Relaxed point defects in Ag3SI (R3)

Each is one defect in a periodic cell, named by the atoms that it adds and removes. Nearby atoms may have rearranged, and its site needn't be the most stable one. Unless it was free, the lattice is the bulk crystal's, which may come from another functional.

One interstitial H atom (Ag30HI10S10, charge +1), loosely relaxed in r2SCAN+rVV10:
51
Lattice="6.872 7.9351 2.8111 3.436 -5.9513 8.4333 3.436 -5.9513 -8.4333" pbc="T T T"
Ag 8.023 -1.215 -6.068
Ag 4.716 -7.163 -5.848
Ag 3.897 -4.31 -5.846
S 6.905 -0.005 -4.104
Ag 7.284 -2.357 -3.254
Ag 8.079 -5.198 -3.204
Ag 5.205 -4.451 -3.114
I 3.459 -1.975 -3.052
Ag 8.629 1.455 -3.027
S 6.883 -3.966 -1.276
S 10.301 1.946 -1.195
Ag 7.287 -6.292 -0.387
Ag 11.453 -3.247 -0.408
Ag 8.609 -2.339 -0.436
Ag 3.854 -0.4 -0.417
Ag 4.663 -3.222 -0.338
Ag 10.826 -0.383 -0.349
Ag 8.092 2.767 -0.297
H 5.941 -10.279 -0.25
Ag 5.059 -8.513 -0.214
I 3.513 -6.03 -0.209
I 6.853 0.03 -0.221
Ag 1.768 -2.673 -0.081
S 6.804 -8.034 1.497
S 10.262 -2.03 1.548
S 3.432 -1.962 1.574
S 6.881 4.04 1.574
Ag 10.542 -4.38 2.377
Ag 8.045 -1.188 2.407
Ag 5.223 -0.347 2.405
Ag 4.645 -7.167 2.542
Ag 8.52 -6.474 2.513
Ag 3.895 -4.29 2.479
I 6.854 -3.977 2.507
Ag 7.377 1.734 2.511
I 3.447 1.997 2.525
S 6.885 0.016 4.345
S 3.438 -5.917 4.415
Ag 8.1 -5.189 5.182
Ag 7.334 -2.343 5.153
Ag 5.21 -4.379 5.329
Ag 8.658 1.518 5.317
I 3.447 -1.985 5.442
I 10.319 -1.996 5.413
I 6.83 3.955 5.426
S 6.959 -4.005 7.129
Ag 8.714 -2.373 7.979
Ag 10.825 -0.282 8.124
I 3.394 -5.855 8.185
I 6.857 -0.018 8.166
Ag 5.074 -2.94 8.291

One interstitial H atom (Ag30HI10S10, charge -1), relaxed in r2SCAN+rVV10:
51
Lattice="6.872 7.9351 2.8111 3.436 -5.9513 8.4333 3.436 -5.9513 -8.4333" pbc="T T T"
Ag 7.947 -1.282 -6.091
Ag 3.885 -4.222 -5.747
S 6.839 0.047 -4.1
Ag 6.738 -2.379 -3.361
Ag 8.7 1.453 -3.126
I 3.517 -1.973 -3.037
Ag 5.194 -4.764 -2.8
S 6.921 -3.943 -1.23
S 10.268 2.016 -1.19
Ag 8.767 -2.349 -0.453
Ag 3.987 -0.366 -0.539
Ag 8.068 -9.37 -0.27
Ag 5.219 -8.413 -0.333
Ag 1.885 -2.657 -0.282
Ag 10.923 -0.252 -0.314
I 6.952 -0.001 -0.311
Ag 8.091 2.824 -0.323
Ag 7.433 -6.143 -0.143
I 3.48 -5.903 -0.096
Ag 4.918 -3.176 -0.032
S 6.894 -7.975 1.545
S 10.365 -2.022 1.531
S 3.482 -1.858 1.482
S 6.862 3.938 1.582
Ag 7.473 1.55 2.288
Ag 10.797 -4.339 2.389
Ag 5.381 -0.496 2.381
I 3.396 1.931 2.413
Ag 4.711 -7.163 2.465
Ag 8.565 -6.373 2.527
Ag 1.046 -1.765 2.533
I 6.742 -3.955 2.603
Ag 8.279 -1.301 2.601
I 6.912 7.793 2.755
Ag 3.186 -3.767 3.137
S 6.968 -0.022 4.301
S 3.554 -6.048 4.373
Ag 4.629 0.99 4.909
I 6.332 3.587 5.087
Ag 8.087 -5.071 5.214
Ag 5.203 -4.416 5.302
Ag 7.308 -2.275 5.298
Ag 8.698 1.613 5.25
I 10.376 -2.005 5.407
I 3.822 -1.723 5.712
H 8.486 4.836 6.778
S 6.913 -3.943 7.178
Ag 8.164 3.024 7.755
Ag 8.678 -2.32 8.005
Ag 10.843 -0.308 8.242
I 6.993 0.17 8.168

One interstitial H atom (Ag30HI10S10, atomic moments summing to 0.8 μB), loosely relaxed in r2SCAN+rVV10:
51
Lattice="6.872 7.9351 2.8111 3.436 -5.9513 8.4333 3.436 -5.9513 -8.4333" pbc="T T T"
Ag 4.649 -7.17 -5.98
Ag 8.079 -1.211 -5.963
Ag 3.886 -4.207 -5.907
S 3.459 -5.946 -4.055
S 6.929 0.054 -3.984
Ag 8.121 -5.095 -3.265
Ag 8.687 1.658 -3.166
Ag 5.211 -4.382 -3.147
Ag 7.32 -2.284 -3.116
I 3.425 -1.969 -2.99
S 6.89 -4.047 -1.261
H 6.123 -9.611 -0.467
Ag 7.32 -6.434 -0.457
Ag 7.834 -9.358 -0.406
Ag 11.469 -3.276 -0.375
Ag 3.824 -0.359 -0.371
Ag 10.818 -0.392 -0.436
Ag 8.081 2.711 -0.382
Ag 5.035 -8.263 -0.32
Ag 4.763 -3.182 -0.286
Ag 1.851 -2.719 -0.307
Ag 8.577 -2.484 -0.313
I 3.449 -5.974 -0.226
I 6.826 -0.012 -0.241
S 10.236 -2.006 1.497
S 6.845 3.872 1.524
S 3.444 -2.033 1.554
S 6.984 -7.825 1.657
Ag 10.791 -4.285 2.439
Ag 8.031 -1.247 2.438
Ag 4.752 -7.15 2.547
Ag 3.891 -4.312 2.532
Ag 5.204 -0.46 2.461
Ag 7.295 1.595 2.453
I 6.873 -3.97 2.632
I 3.449 1.981 2.574
I 6.919 7.589 2.605
Ag 8.694 -6.4 2.681
S 6.918 -0.015 4.39
Ag 5.172 -4.373 5.294
Ag 7.302 -2.329 5.322
I 3.442 -1.868 5.277
I 10.297 -1.946 5.34
Ag 8.71 1.468 5.321
Ag 8.104 -5.154 5.366
I 6.88 3.931 5.393
S 6.758 -3.957 7.246
S 10.31 1.961 7.238
Ag 8.61 -2.443 8.06
Ag 10.769 -0.394 8.059
I 6.837 -0.033 8.227
